Relaxed surfaces of PdBe2O3 (P42/mmc)

Miller indices refer to the conventional cell with roughly a = 2.8 Å, c = 12.9 Å. A slab's termination, or an adsorbate's site, needn't be the most stable one. Unless it was free, the lattice is the bulk crystal's, which may come from another functional.

A (101) slab (16 Be, 24 O and 8 Pd atoms), relaxed in r2SCAN:
48
Lattice="2.8328 0 0 0 13.1526 0 0 0 24.7195" pbc="T T F"
O 0 7.853 7.076
O 1.416 2.714 7.617
Be 1.416 8.311 7.559
Be 0 2.063 7.667
Pd 0 6.043 7.977
O 0 11.115 8.035
Pd 1.416 12.461 8.262
O 0 0.757 8.57
Be 1.416 3.48 9.048
O 1.416 9.084 8.992
Be 0 9.969 9.125
O 0 4.328 9.183
O 0 7.088 9.93
Be 0 1.352 10.094
Be 1.416 7.897 10.142
O 1.416 2.261 10.299
O 0 10.507 10.738
Pd 0 5.37 10.929
Pd 1.416 11.919 10.998
O 0 0.19 11.275
O 1.416 8.474 11.716
Be 1.416 2.827 11.843
Be 0 9.345 11.9
O 0 3.676 12.047
O 0 6.426 12.672
Be 0 0.757 12.82
Be 1.416 7.275 12.877
O 1.416 1.628 13.003
O 0 9.912 13.444
Pd 1.416 11.336 13.721
Pd 0 4.732 13.791
O 0 12.748 13.982
O 1.416 7.841 14.421
Be 1.416 2.205 14.577
Be 0 8.75 14.626
O 0 3.014 14.789
O 0 5.774 15.537
Be 0 0.133 15.595
O 1.416 1.018 15.728
Be 1.416 6.622 15.671
O 0 9.345 16.149
Pd 1.416 10.793 16.458
Pd 0 4.059 16.743
O 0 12.14 16.685
O 1.416 7.388 17.102
Be 0 8.039 17.053
Be 1.416 1.791 17.161
O 0 2.249 17.643

A (100) slab (16 Be, 24 O and 8 Pd atoms), relaxed in r2SCAN with the first 24 atoms held:
48
Lattice="2.8328 0 0 0 12.8439 0 0 0 24.1948" pbc="T T F"
Pd 1.416 0 9.973
O 0 1.453 9.973
Be 1.416 4.115 9.973
O 0 4.969 9.973
O 0 7.875 9.973
Be 1.416 8.729 9.973
O 0 11.391 9.973
Be 0 2.307 11.389
O 1.416 3.211 11.389
Pd 0 6.422 11.389
O 1.416 9.633 11.389
Be 0 10.537 11.389
Pd 1.416 0 12.806
O 0 1.453 12.806
Be 1.416 4.115 12.806
O 0 4.969 12.806
O 0 7.875 12.806
Be 1.416 8.729 12.806
O 0 11.391 12.806
Be 0 2.307 14.222
O 1.416 3.211 14.222
Pd 0 6.422 14.222
O 1.416 9.633 14.222
Be 0 10.537 14.222
O 0 4.915 7.114
O 0 7.929 7.114
Pd 1.416 0 7.204
O 0 1.402 7.233
O 0 11.442 7.233
Be 1.416 4.327 7.415
Be 1.416 8.517 7.415
Be 0 2.305 8.513
Pd 0 6.422 8.457
Be 0 10.539 8.513
O 1.416 3.222 8.597
O 1.416 9.622 8.597
O 0 1.423 15.63
Be 1.416 4.204 15.642
O 0 5.006 15.643
O 0 7.838 15.643
Be 1.416 8.64 15.642
O 0 11.421 15.63
Pd 1.416 0 15.675
Be 0 2.573 16.761
Be 0 10.271 16.761
O 1.416 3.164 16.939
O 1.416 9.68 16.939
Pd 0 6.422 17.388

A (201) slab (32 Be, 48 O and 16 Pd atoms), relaxed in r2SCAN with the first 38 atoms held:
96
Lattice="2.8328 0 0 0 25.8436 0 0 0 25.8347" pbc="T T F"
Be 0 1.828 10.753
O 1.416 2.726 10.852
Be 1.416 16.546 10.951
O 0 17.395 11.045
Pd 0 5.918 11.204
O 0 20.283 11.364
Be 1.416 21.133 11.457
O 1.416 9.109 11.556
Be 0 10.007 11.655
O 0 23.779 11.749
Pd 1.416 25.223 11.908
O 0 0.823 12.068
Be 0 14.594 12.161
O 1.416 15.492 12.26
Be 1.416 3.469 12.359
O 0 4.318 12.453
Pd 0 18.684 12.612
O 0 7.206 12.771
Be 1.416 8.056 12.865
O 1.416 21.876 12.964
Be 0 22.774 13.063
O 0 10.702 13.157
Pd 1.416 12.146 13.316
O 0 13.589 13.475
Be 0 1.517 13.569
O 1.416 2.415 13.668
Be 1.416 16.235 13.767
O 0 17.085 13.861
Pd 0 5.607 14.02
O 0 19.973 14.179
Be 1.416 20.822 14.273
O 1.416 8.799 14.372
Be 0 9.697 14.471
O 0 23.468 14.565
Pd 1.416 24.912 14.724
O 0 0.512 14.883
Be 0 14.284 14.977
O 1.416 15.182 15.076
O 0 7.932 7.067
Be 1.416 8.462 7.48
O 0 11.344 7.655
Pd 1.416 12.74 7.777
O 0 14.13 7.958
O 1.416 2.942 8.157
Pd 0 6.255 8.187
O 0 17.637 8.205
Be 0 2.294 8.267
Be 1.416 17.018 8.442
O 0 20.647 8.525
O 1.416 9.392 8.808
Be 0 10.31 8.831
Be 1.416 21.19 8.893
O 0 24.089 9.008
Pd 1.416 25.454 9.113
O 0 1.079 9.292
Be 0 14.887 9.327
Be 1.416 3.83 9.518
O 1.416 15.792 9.5
O 0 4.688 9.582
Pd 0 18.999 9.699
O 0 7.501 9.99
Be 1.416 8.348 10.081
O 1.416 22.168 10.187
Be 0 23.075 10.216
O 0 11.02 10.384
Pd 1.416 12.45 10.52
O 0 13.876 10.7
Be 1.416 3.186 15.139
O 0 4.024 15.229
Pd 0 18.37 15.489
O 0 6.843 15.646
Be 1.416 7.672 15.698
O 1.416 21.558 15.747
Be 0 22.462 15.865
O 0 10.426 15.963
Pd 1.416 11.835 16.164
O 0 13.249 16.278
Be 0 1.24 16.408
O 1.416 2.146 16.433
Be 1.416 16.009 16.62
O 0 16.802 16.728
Be 0 9.178 16.979
O 0 19.636 17.03
Pd 0 5.279 17.058
O 1.416 8.567 17.082
Be 1.416 20.468 17.097
O 0 23.219 17.321
Be 0 14.258 17.538
Pd 1.416 24.692 17.506
O 0 0.214 17.615
Be 1.416 3.088 17.756
O 1.416 14.82 17.78
O 0 3.6 18.183
Be 0 22.007 18.345
O 1.416 21.364 18.465
Pd 0 18.116 18.608

A (203) slab (32 Be, 48 O and 16 Pd atoms), relaxed in r2SCAN with the first 37 atoms held:
96
Lattice="2.8328 0 0 0 27.0572 0 0 0 25.8739" pbc="T T F"
O 0 9.925 10.934
O 1.416 14.798 11.054
O 0 19.67 11.174
Be 1.416 2.127 11.338
Pd 1.416 11.304 11.39
Be 1.416 20.481 11.443
O 0 2.938 11.606
O 1.416 7.811 11.726
O 0 12.683 11.847
Be 0 8.669 12.01
Pd 0 17.846 12.063
Be 0 27.023 12.115
O 0 23.009 12.279
O 1.416 0.824 12.399
O 0 5.697 12.519
Be 1.416 15.211 12.683
Pd 1.416 24.388 12.735
Be 1.416 6.508 12.787
O 0 16.022 12.951
O 1.416 20.895 13.071
O 0 25.767 13.191
Pd 0 3.873 13.407
Be 0 21.752 13.355
Be 0 13.05 13.46
O 0 9.035 13.623
O 1.416 13.908 13.744
O 0 18.78 13.864
Be 1.416 1.237 14.027
Pd 1.416 10.414 14.08
Be 1.416 19.592 14.132
O 0 2.049 14.296
O 1.416 6.921 14.416
O 0 11.794 14.536
Be 0 7.779 14.7
Pd 0 16.956 14.752
Be 0 26.134 14.804
O 0 22.119 14.968
O 0 7.611 7.037
Be 1.416 8.002 7.575
Pd 0 5.688 7.651
O 0 10.783 8.322
Be 0 14.904 8.438
O 0 20.665 8.407
O 1.416 15.562 8.462
O 0 3.769 8.677
Pd 1.416 12.096 8.706
Be 1.416 3.188 8.909
Be 1.416 21.075 8.921
O 1.416 8.649 9.071
O 0 13.501 9.183
Pd 0 18.781 9.165
Be 0 9.529 9.286
O 1.416 1.706 9.62
Be 0 0.915 9.712
O 0 23.904 9.66
O 0 6.587 9.861
Be 1.416 16.148 9.981
Pd 1.416 25.206 10.008
Be 1.416 7.37 10.123
O 0 16.976 10.22
O 1.416 21.77 10.398
O 0 26.687 10.491
Pd 0 4.804 10.643
Be 0 22.631 10.642
Be 0 13.932 10.765
O 1.416 26.997 15.011
O 0 4.741 15.223
Be 1.416 14.349 15.346
Pd 1.416 23.52 15.392
Be 1.416 5.562 15.474
O 0 15.153 15.612
O 1.416 19.98 15.723
O 0 24.839 15.775
Be 0 20.867 16.013
Pd 0 2.878 16.221
Be 0 12.183 16.18
O 0 8.203 16.287
O 1.416 13.064 16.394
O 0 17.82 16.59
Be 1.416 0.365 16.816
Pd 1.416 9.612 16.763
Be 1.416 18.656 16.817
O 0 1.161 17.034
O 1.416 6.134 16.995
Be 0 6.797 17.025
O 0 10.927 17.143
Pd 0 16.014 17.636
O 0 21.299 17.586
Be 0 25.385 17.647
O 1.416 26.087 17.615
Be 1.416 13.719 17.88
Pd 1.416 22.721 18.039
O 1.416 19.25 18.329
Be 0 19.909 18.348
O 0 14.141 18.396
O 0 23.99 18.459

A (100) slab (32 Be, 48 O and 16 Pd atoms), relaxed in r2SCAN:
96
Lattice="2.8328 0 0 0 25.6879 0 0 0 25.6112" pbc="T T F"
Pd 0 6.422 6.733
O 1.416 3.058 7.233
O 1.416 9.786 7.233
Be 0 2.44 7.435
Be 0 10.404 7.435
O 0 4.97 8.421
O 0 7.874 8.421
Be 1.416 4.139 8.452
Be 1.416 8.705 8.452
O 0 1.362 8.604
O 0 11.482 8.604
Pd 1.416 12.96 8.627
O 0 17.74 8.571
O 0 20.792 8.571
Pd 1.416 25.572 8.627
O 0 14.326 8.709
O 0 24.205 8.709
Be 1.416 17.169 8.9
Be 1.416 21.363 8.9
Pd 0 6.422 9.801
Pd 0 19.266 9.904
Be 0 2.288 9.955
O 1.416 3.205 9.955
O 1.416 9.639 9.955
Be 0 10.556 9.955
Be 0 15.184 10.033
Be 0 23.347 10.033
O 1.416 16.084 10.108
O 1.416 22.448 10.108
Be 1.416 4.136 11.295
O 0 5.011 11.286
O 0 7.833 11.286
Be 1.416 8.708 11.295
O 0 1.428 11.375
O 0 11.416 11.375
Pd 1.416 12.867 11.419
O 0 17.86 11.425
O 0 20.671 11.425
Pd 1.416 25.665 11.419
O 0 14.307 11.481
Be 1.416 16.987 11.482
Be 1.416 21.545 11.482
O 0 24.225 11.481
Be 0 2.339 12.741
O 1.416 3.25 12.729
Pd 0 6.422 12.737
O 1.416 9.594 12.729
Be 0 10.505 12.741
Be 0 15.183 12.87
O 1.416 16.094 12.882
Pd 0 19.266 12.874
O 1.416 22.437 12.882
Be 0 23.349 12.87
O 0 1.463 14.13
Be 1.416 4.143 14.129
Be 1.416 8.701 14.129
O 0 11.381 14.13
Pd 1.416 0.023 14.192
O 0 5.016 14.187
O 0 7.827 14.187
Pd 1.416 12.821 14.192
O 0 14.271 14.236
O 0 24.26 14.236
Be 1.416 16.98 14.317
O 0 17.855 14.326
O 0 20.677 14.326
Be 1.416 21.552 14.317
O 1.416 3.24 15.503
O 1.416 9.604 15.503
Be 0 2.341 15.578
Be 0 10.503 15.578
Pd 0 6.422 15.708
Be 0 15.132 15.656
O 1.416 16.049 15.656
O 1.416 22.483 15.656
Be 0 23.4 15.656
Pd 0 19.266 15.81
Be 1.416 4.325 16.712
Be 1.416 8.519 16.712
O 0 1.482 16.902
O 0 11.362 16.902
Pd 1.416 0.116 16.985
O 0 4.896 17.04
O 0 7.948 17.04
Pd 1.416 12.728 16.985
O 0 14.206 17.007
O 0 24.326 17.007
Be 1.416 16.983 17.159
O 0 17.814 17.19
O 0 20.718 17.19
Be 1.416 21.549 17.159
Be 0 15.283 18.176
Be 0 23.248 18.176
O 1.416 15.902 18.379
O 1.416 22.63 18.379
Pd 0 19.266 18.878
